Relaxed structures: amorphous Zr36Ti27Hf22La15 oxide

A learned potential made each cell by melting and quenching, and DFT then relaxed it at 0 K.

A cell of the glass, with its volume free (Hf7La6O65Ti9Zr12), relaxed in r2SCAN+rVV10:
99
Lattice="10.9675 0 0 0 10.9675 0 0 0 10.9675" pbc="T T T"
O 4.555 2.347 0.346
La 1.311 9.858 0.318
O 0.474 3.302 0.566
O 9.782 5.873 0.901
Zr 9.445 3.72 1.003
O 5.043 6.865 1.03
O 6.327 9.256 0.99
O 3.743 10.621 0.972
O 7.575 2.157 1.202
O 2.829 5.283 1.204
Hf 6.867 5.926 1.199
O 5.498 4.388 1.537
Ti 5.809 2.637 1.618
La 2.415 3.044 1.731
O 10.29 8.297 1.746
O 7.833 7.493 2.233
O 8.184 4.823 2.482
O 0.755 10.362 2.537
O 6.307 0.346 2.604
O 9.711 2.252 2.561
Zr 4.076 5.952 2.643
Ti 6.839 9.155 2.608
Ti 4.509 10.844 2.568
O 4.256 1.833 2.84
Hf 9.669 6.446 2.883
O 8.505 10.286 2.883
O 10.866 4.8 3.209
Ti 10.176 9.54 3.244
Hf 7.998 1.398 3.305
O 5.109 9.146 3.381
O 6.418 2.854 3.487
O 5.957 5.977 3.498
O 1.317 1.993 3.697
O 3.563 4.305 3.821
O 3.146 10.659 3.808
O 3.111 7.161 3.967
Ti 1.305 0.171 4.257
Zr 10.71 3.137 4.323
Zr 7.218 4.712 4.315
O 9.925 8.03 4.266
Ti 3.29 8.912 4.641
Hf 4.658 2.758 4.658
O 8.641 3.108 4.662
O 8.755 5.889 4.739
O 10.457 10.855 4.663
O 1.607 9.189 4.974
O 7.549 0.863 5.257
O 7.098 8.447 5.476
O 4.529 1.116 5.772
O 0.794 4.173 5.827
O 6.26 3.575 5.85
La 2.553 5.728 5.897
O 1.676 0.693 6.048
Zr 9.073 7.322 6.135
O 10.251 2.19 6.355
O 3.538 3.44 6.385
O 3.989 8.612 6.357
Hf 7.62 10.176 6.433
O 4.821 5.806 6.622
O 10.933 6.829 6.599
Zr 8.229 2.472 6.656
O 9.312 9.242 6.816
Hf 5.755 7.581 6.917
Zr 3.151 1.48 7.124
O 7.481 6.504 7.309
La 10.874 10.921 7.356
Ti 0.087 3.732 7.455
O 9.252 4.232 7.532
O 8.421 0.713 7.732
Zr 5.235 3.927 7.695
O 6.556 9.415 7.869
O 1.254 9.049 8.021
O 2.584 6.886 8.106
O 1.037 2.226 8.333
O 7.092 3.214 8.254
Ti 3.026 8.823 8.31
O 3.326 10.808 8.414
O 0.929 4.934 8.533
Zr 0.515 6.984 8.492
O 4.254 2.364 8.678
O 5.015 7.812 8.814
Zr 7.877 5.171 8.98
O 9.528 6.486 9.132
O 5.645 5.158 9.187
Zr 6.423 8.896 9.925
O 10.686 0.313 9.993
O 5.926 10.945 9.999
Zr 4.109 0.799 10.149
La 8.185 0.83 10.127
Ti 0.451 2.016 10.1
O 9.579 2.703 10.099
O 3 8.627 10.114
La 3.726 6.198 10.172
O 0.253 8.054 10.229
O 8.42 9.375 10.162
O 7.347 7.007 10.439
O 2.055 1.287 10.801
O 7.791 4.527 10.883
Hf 9.384 7.665 10.873

A cell of the glass, with its volume free (Hf8La4O64Ti9Zr12), relaxed in r2SCAN+rVV10:
97
Lattice="10.7168 0 0 0 10.7168 0 0 0 10.7168" pbc="T T T"
O 7.045 4.18 0.117
O 7.939 6.474 0.268
O 10.325 1.304 0.396
O 5.577 9.475 0.439
O 1.867 2.335 0.638
Ti 3.442 3.368 0.606
O 4.332 1.421 0.696
Ti 1.543 8.948 0.737
La 8.523 10.517 0.734
O 2.372 4.913 0.792
Hf 6.281 2.52 0.978
Zr 6.381 7.721 1.027
O 10.314 6.343 1.118
O 2.453 10.339 1.342
O 10.415 3.806 1.357
Hf 8.572 4.785 1.396
O 10.607 9.061 1.492
O 2.283 7.422 1.581
O 4.743 3.684 1.826
O 7.869 8.599 2.128
Ti 4.644 0.25 2.221
O 7.761 3.106 2.231
O 6.422 0.885 2.331
Zr 10.711 1.893 2.358
Zr 1.151 5.269 2.494
O 5.417 7.093 2.641
O 9.105 0.723 2.663
Zr 9.634 7.69 2.657
O 8.286 6.034 2.914
O 4.173 9.496 3.166
O 3.946 1.321 3.438
O 1.289 3.548 3.537
O 2.894 5.652 3.487
Zr 3.577 7.564 3.495
O 1.066 0.985 3.758
O 0.214 6.474 3.818
Hf 7.77 1.775 4.002
O 9.565 2.742 4.09
La 3.866 3.583 4.202
O 1.856 8.443 4.438
O 6.171 2.927 4.471
O 9.676 8.524 4.561
La 6.887 6.931 4.67
La 2.713 10.621 4.925
O 7.858 10.63 4.919
O 4.608 7.716 5.224
Zr 0.458 2.511 5.278
O 5.208 5.254 5.313
Ti 0.532 7.652 5.501
Ti 9.064 9.793 5.839
O 7.97 5.176 5.86
O 2.412 2.161 5.951
O 10.476 0.719 6.059
O 7.773 2.153 6.305
Zr 6.403 3.816 6.335
O 7.878 8.4 6.512
O 2.845 4.727 6.646
O 2.134 7.189 6.622
O 10.64 6.215 6.719
O 0.116 3.772 6.823
Hf 4.168 6.459 6.752
O 0.1 8.903 6.857
O 4.895 2.717 7.103
O 2.135 10.273 7.236
Hf 9.194 4.837 7.356
Ti 1.437 5.528 7.674
O 5.656 5.585 7.746
Zr 3.069 2.948 7.761
O 4.298 8.403 7.823
O 8.949 10.36 7.83
Hf 0.277 0.211 7.926
Zr 7.806 1.46 8.216
O 7.556 3.827 8.212
Zr 2.239 8.541 8.238
Ti 7.923 8.62 8.345
O 8.495 6.537 8.415
O 6.67 10.208 8.459
O 9.751 1.899 8.638
O 3.08 6.269 8.624
O 1.609 1.657 8.807
O 1.601 4.174 8.916
O 4.074 0.156 9.068
Ti 5.171 9.433 9.198
O 0.788 7.038 9.252
O 6.507 7.862 9.333
Zr 6.774 5.581 9.383
O 9.789 4.761 9.576
O 4.059 3.349 9.67
O 1.161 9.9 9.691
O 9.173 8.548 9.785
Zr 0.18 3.003 10.001
Ti 9.808 6.768 9.956
O 7.242 1.524 10.203
O 3.129 8.468 10.166
Hf 2.653 0.68 10.32
Hf 3.244 6.48 10.568
O 5.157 6.213 10.714

A cell of the glass, with its volume free (Hf7La6O65Ti9Zr12), relaxed in r2SCAN+rVV10:
99
Lattice="10.7651 0 0 0 10.7651 0 0 0 10.7651" pbc="T T T"
Hf 6.574 1.797 0.104
O 0.33 2.229 0.084
O 3.657 2.211 0.05
O 3.971 8.717 0.06
Ti 5.59 9.471 0.053
O 10.154 9.637 0.153
La 7.842 5.068 0.555
O 1.1 6.749 0.579
O 7.775 10.679 0.623
O 2.178 4.149 0.664
O 8.508 2.498 0.839
La 1.675 9.025 0.814
Hf 2.119 2.047 1.288
Zr 8.498 8.773 1.287
O 5.054 4.917 1.487
O 6.4 9.004 1.6
Zr 0.673 5.182 1.72
O 5.938 2.08 2.014
O 7.651 6.935 1.998
O 2.436 0.219 2.156
O 10.327 0.848 2.229
Ti 9.666 2.552 2.308
O 9.545 4.574 2.342
La 4.964 7.252 2.464
O 0.761 3.109 2.579
O 10.637 7.23 2.695
O 2.669 8.05 2.761
O 3.254 2.796 2.975
O 8.764 9.65 3.077
Zr 5.083 3.725 3.155
O 4.697 9.668 3.172
La 6.559 0.205 3.297
O 7.106 4.436 3.437
O 1.674 5.394 3.559
Ti 2.995 9.909 3.553
O 8.609 1.984 3.753
Ti 1.215 7.319 3.861
La 8.631 6.448 4.002
O 4.625 5.567 4.067
O 0.961 9.413 4.135
Zr 10.146 10.687 4.26
Hf 1.817 3.364 4.36
O 5.932 2.528 4.725
Ti 7.73 3.305 4.708
O 6.382 7.697 4.7
O 0.73 1.641 4.815
O 3.209 0.032 5.127
O 0.146 6.751 5.249
O 8.961 4.529 5.336
O 3.354 8.081 5.259
O 9.123 8.867 5.487
O 6.914 10.49 5.564
O 3.522 3.548 5.714
Hf 4.957 6.567 5.817
O 9.41 0.792 6.102
Ti 7.215 8.779 6.052
O 0.976 3.837 6.155
Ti 2.665 9.453 6.254
O 6.203 5.013 6.394
Ti 10.153 7.687 6.618
O 7.591 2.87 6.714
Zr 5.385 3.152 6.685
O 8.213 7.003 6.697
O 0.982 8.721 6.755
Zr 0.263 1.886 6.875
O 1.601 0.363 7.174
Zr 8.519 4.773 7.345
O 3.495 6.288 7.263
O 5.746 7.764 7.285
Hf 7.673 0.783 7.375
Zr 2.483 4.47 7.406
O 5.67 1.327 7.47
O 10.174 6.012 7.704
O 3.553 9.458 7.846
O 7.614 9.545 7.813
O 9.875 3.345 8.223
O 1.641 2.691 8.387
O 4.119 3.616 8.352
O 9.911 8.379 8.443
O 10.16 0.601 8.589
Zr 0.74 9.818 8.556
La 3.519 1.055 8.715
Zr 7.822 7.614 8.705
Hf 4.127 7.667 8.795
O 7.572 5.576 8.915
O 1.442 5.144 8.997
O 7.876 1.393 9.292
O 1.721 8.047 9.264
Ti 0.401 3.61 9.532
Zr 0.147 6.722 9.562
O 6.121 8.134 9.712
O 4.105 6.097 9.926
O 1.832 0.007 9.997
O 5.362 0.352 10.135
O 6.108 3.589 10.263
Zr 9.523 0.791 10.526
Hf 4.15 4.248 10.529
O 8.867 7.297 10.472
O 10.211 4.887 10.561

A cell of the glass, with its volume free (Hf8La4O64Ti9Zr12), relaxed in r2SCAN+rVV10:
97
Lattice="10.7402 0 0 0 10.7402 0 0 0 10.7402" pbc="T T T"
O 9.893 1.837 0.04
O 4.252 3.361 0.004
O 3.252 8.58 0.203
O 6.633 5.541 0.628
O 0.753 6.494 0.648
O 0.64 9.173 0.799
O 6.809 2.91 1.008
O 3.695 5.798 1.025
Zr 10.547 0.28 1.115
O 9.027 7.936 1.224
O 1.517 3.431 1.428
O 8.75 4.521 1.53
O 5.428 8.563 1.468
Hf 10.698 4.813 1.655
Hf 3.494 3.834 1.851
Zr 3.665 7.657 1.917
Ti 0.071 7.866 2.015
Ti 7.275 1.744 2.336
O 8.787 0.583 2.415
La 7.364 9.023 2.626
Zr 7.07 4.819 2.664
O 1.867 8.094 2.785
O 5.993 0.547 2.909
O 5.109 4.367 2.906
O 0.816 0.642 3.005
O 3.374 2.087 3.014
O 10.533 6.341 3.017
O 10.294 9.236 3.28
O 7.381 6.758 3.366
O 10.672 3.847 3.453
O 7.506 2.935 3.585
O 2.588 4.553 3.643
Zr 1.356 2.572 3.778
O 4.27 6.949 3.786
O 3.726 9.512 3.808
Hf 4.356 0.675 4.076
Ti 9.672 0.248 4.2
Hf 1.543 9.524 4.209
Hf 4.324 5.097 4.75
O 6.469 4.945 4.94
O 8.173 10.318 4.852
O 10.315 1.768 4.98
O 6.344 8.629 4.978
La 0.563 5.627 5.114
Ti 4.584 8.233 5.14
O 2.504 0.533 5.24
Ti 7.123 6.626 5.226
O 1.201 8.008 5.468
O 8.801 5.922 5.573
O 0.072 10.22 5.621
O 5.325 0.504 5.796
O 1.49 3.174 5.778
O 4.466 3.431 5.919
O 5.099 6.655 6.12
O 2.798 5.64 6.155
Zr 0.882 1.215 6.577
O 3.733 8.783 6.653
Hf 7.276 9.784 6.695
La 6.715 2.989 6.934
O 7.504 7.523 6.98
O 7.761 0.952 7.23
Zr 2.928 3.814 7.221
Zr 0.186 8.717 7.168
O 10.53 6.584 7.335
Zr 4.031 0.215 7.447
Ti 8.706 6.18 7.499
Ti 3.746 6.929 7.703
O 9.064 9.568 7.72
O 2.531 1.839 7.774
O 1.418 10.152 7.822
O 8.406 4.465 7.905
O 10.453 1.733 8.097
O 5.799 9.872 8.057
O 5.087 1.875 8.344
O 3.999 5.157 8.365
O 1.457 4.582 8.481
O 2.173 7.418 8.51
Zr 8.911 0.846 8.972
O 6.256 4.228 9.218
O 4.877 7.303 9.178
O 3.611 10.256 9.236
O 0.023 8.308 9.27
O 7.625 2.313 9.449
Zr 0.467 6.147 9.353
O 8.94 6.473 9.447
Hf 1.803 9.413 9.838
La 1.169 2.651 9.863
Ti 5.737 2.19 10.057
O 7.158 8.611 10.078
Zr 5.214 9.288 10.133
Zr 8.091 4.316 10.245
Hf 4.999 5.457 10.154
Ti 8.869 8.325 10.181
O 10.299 4.465 10.292
O 9.191 10.195 10.442
O 1.46 0.511 10.616
O 5.774 0.515 10.689

A cell of the glass, with its volume free (Hf7La6O65Ti9Zr12), relaxed in r2SCAN+rVV10:
99
Lattice="10.8138 0 0 0 10.8138 0 0 0 10.8138" pbc="T T T"
Hf 8.652 5.92 0.026
Zr 7.342 9.147 0.042
O 1.234 4.374 0.254
Hf 4.034 3.371 0.377
O 6.084 3.384 0.478
Ti 4.25 7.309 0.617
O 2.421 1.916 0.656
O 0.608 10.648 0.84
O 8.045 1.834 0.896
O 6.116 7.786 1.09
O 2.476 7.108 1.239
Hf 9.529 0.469 1.337
La 0.59 8.38 1.305
O 7.239 5.428 1.373
O 9.63 6.912 1.474
Ti 3.368 0.303 1.63
Zr 1.034 3.132 1.758
O 9.457 4.274 1.774
O 4.636 1.825 1.868
Hf 7.484 3.486 2.031
O 7.876 10.11 1.993
O 3.21 4.095 2.073
O 4.724 9.949 2.069
Zr 6.228 0.424 2.548
O 4.385 6.924 2.633
O 10.543 1.766 2.673
Hf 6.29 6.393 2.83
O 2.286 10.169 2.773
Ti 9.985 5.707 2.987
Zr 2.535 6.017 3.124
O 10.321 10.056 3.06
O 0.837 4.627 3.192
O 5.916 4.369 3.271
O 7.205 2.009 3.428
O 0.563 7.03 3.451
O 2.161 2.161 3.578
O 8.172 6.942 3.597
Hf 4.123 2.888 3.704
Zr 0.953 0.479 3.863
O 4.7 0.952 4.163
O 6.522 10.095 4.297
La 8.629 9.219 4.396
O 3.462 4.748 4.496
La 4.145 9.276 4.483
O 9.415 4.939 4.56
O 2.706 7.406 4.676
O 5.955 6.714 4.901
O 2.187 10.388 5.363
Ti 0.989 7.324 5.517
La 0.403 3.642 5.555
Zr 8.091 6.228 5.611
O 0.204 1.115 5.731
La 6.615 1.272 5.734
O 4.91 2.994 5.711
O 9.915 7.659 5.704
Zr 5.022 5.11 5.809
O 7 4.592 6.137
O 8.747 2.537 6.174
O 1.035 5.737 6.158
O 8.652 10.634 6.428
O 7.55 7.962 6.688
Ti 1.667 0.393 6.897
O 4.64 8.922 6.903
O 2.412 1.999 7.069
O 1.265 8.414 7.086
Ti 9.532 1.13 7.225
O 3.647 4.623 7.197
O 8.968 5.638 7.382
O 5.161 0.772 7.545
Ti 5.981 8.04 7.615
Hf 8.169 3.806 7.68
Zr 4.229 2.668 7.809
O 10.497 3.282 7.828
O 5.316 6.311 7.814
O 0.228 0.418 8.235
La 9.803 7.785 8.183
O 6.252 3.291 8.324
O 2.679 10.417 8.378
O 8.299 1.649 8.557
O 2.337 6.555 8.694
Ti 2.279 8.42 8.651
Ti 3.803 5.602 8.806
O 6.372 9.26 8.962
Zr 4.685 10.464 9.188
O 3.315 3.811 9.357
Zr 10.674 3.952 9.69
O 10.347 6.003 9.726
O 0.941 8.797 9.712
O 4.622 1.755 9.753
O 8.544 4.064 9.802
O 8.008 7.448 9.803
O 4.015 8.301 9.786
Zr 6.825 2.014 9.966
Zr 1.331 0.567 10.06
O 9.168 9.906 10.625
O 6.231 0.123 10.732
O 10.729 2.074 10.69
O 4.424 5.644 10.701
O 3.153 10.466 10.78

A cell of the glass, with its volume free (Hf8La4O68Ti10Zr13), relaxed in r2SCAN+rVV10:
103
Lattice="11.0407 0 0 0 11.0407 0 0 0 11.0407" pbc="T T T"
O 10.658 3.658 0.169
Hf 8.298 6.684 0.236
O 7.509 8.55 0.449
O 10.249 9.932 0.464
O 4.866 1.231 0.565
La 7.017 2.475 0.723
Hf 1.474 6.888 0.673
O 7.823 0.075 0.758
O 7.804 4.927 1.121
O 3.4 6.175 1.098
O 10.208 7.254 1.058
Ti 3.905 10.878 1.088
O 0.387 0.97 1.238
O 3.025 3.209 1.152
O 4.876 9.303 1.173
Zr 1.054 2.939 1.252
O 1.106 5.232 1.757
O 2.156 8.468 1.84
Hf 9.619 0.198 1.939
Ti 4.274 4.535 1.863
Ti 6.748 9.709 1.883
O 9.1 2.21 1.961
O 5.506 6.131 2.237
O 2.817 0.299 2.467
O 5.81 3.697 2.536
Zr 4.153 7.707 2.459
Ti 9.83 7.936 2.731
O 6.049 0.056 2.781
Ti 7.029 5.192 2.795
O 8.228 6.865 2.817
O 8.457 9.574 2.771
O 10.742 9.743 3.202
O 0.692 3.08 3.284
O 6.065 8.521 3.27
O 3.222 4.284 3.421
O 0.227 7.075 3.515
Zr 1.752 9.841 3.469
Zr 9.685 2.893 3.81
Hf 1.493 5.325 3.751
O 7.942 3.873 3.937
O 3.138 6.764 3.923
O 9.451 0.819 3.992
O 3.683 9.274 4.037
La 2.809 2.22 4.621
Zr 5.383 10.334 4.633
O 10.606 4.905 4.694
O 6.573 5.826 4.708
Zr 7.202 7.689 4.796
O 9.293 8.152 4.82
Ti 9.198 10.17 4.752
O 4.681 1.096 4.869
O 1.498 0.215 4.984
O 1.395 8.707 5.24
O 7.446 9.986 5.245
Zr 6.661 3.911 5.697
Zr 10.959 7.178 5.676
O 1.612 6.14 5.776
O 5.366 8.364 5.756
O 9.623 2.825 5.902
Zr 3.269 7.615 5.87
O 4.802 3.478 6.043
O 1.316 3.476 6.283
O 10.06 10.561 6.294
Ti 10.697 4.195 6.43
O 7 2.052 6.492
Zr 1.1 10.299 6.713
O 5.343 10.697 6.795
O 7.557 7.714 6.928
O 2.967 1.515 7.037
Zr 5.032 1.654 7.068
O 10.018 5.91 7.143
O 3.999 6.609 7.341
O 0.1 8.368 7.327
O 7.31 4.737 7.366
O 2.742 9.22 7.471
Zr 6.2 9.152 7.638
La 8.861 1.254 7.665
Zr 1.698 2.576 8.139
O 0.848 0.594 8.25
Hf 8.153 6.27 8.156
O 10.683 3.302 8.273
O 7.589 10.303 8.558
O 5.178 1.9 9.027
O 3.052 3.86 8.96
Ti 11.003 7.82 9.068
O 4.93 8.849 9.124
Ti 3.137 9.14 9.343
La 4.494 5.984 9.442
O 9.21 8.04 9.5
O 9.772 0.444 9.661
O 8.262 2.749 9.731
O 6.863 6.573 9.688
O 0.939 9.22 9.666
Ti 9.691 3.793 9.771
O 9.19 5.532 9.8
O 0.702 6.426 9.89
O 2.899 7.603 10.177
Hf 0.609 0.113 10.348
O 1.755 1.972 10.262
Hf 8.584 9.911 10.285
Hf 3.865 2.618 10.356
O 2.859 10.588 10.582
O 5.056 4.096 11.035
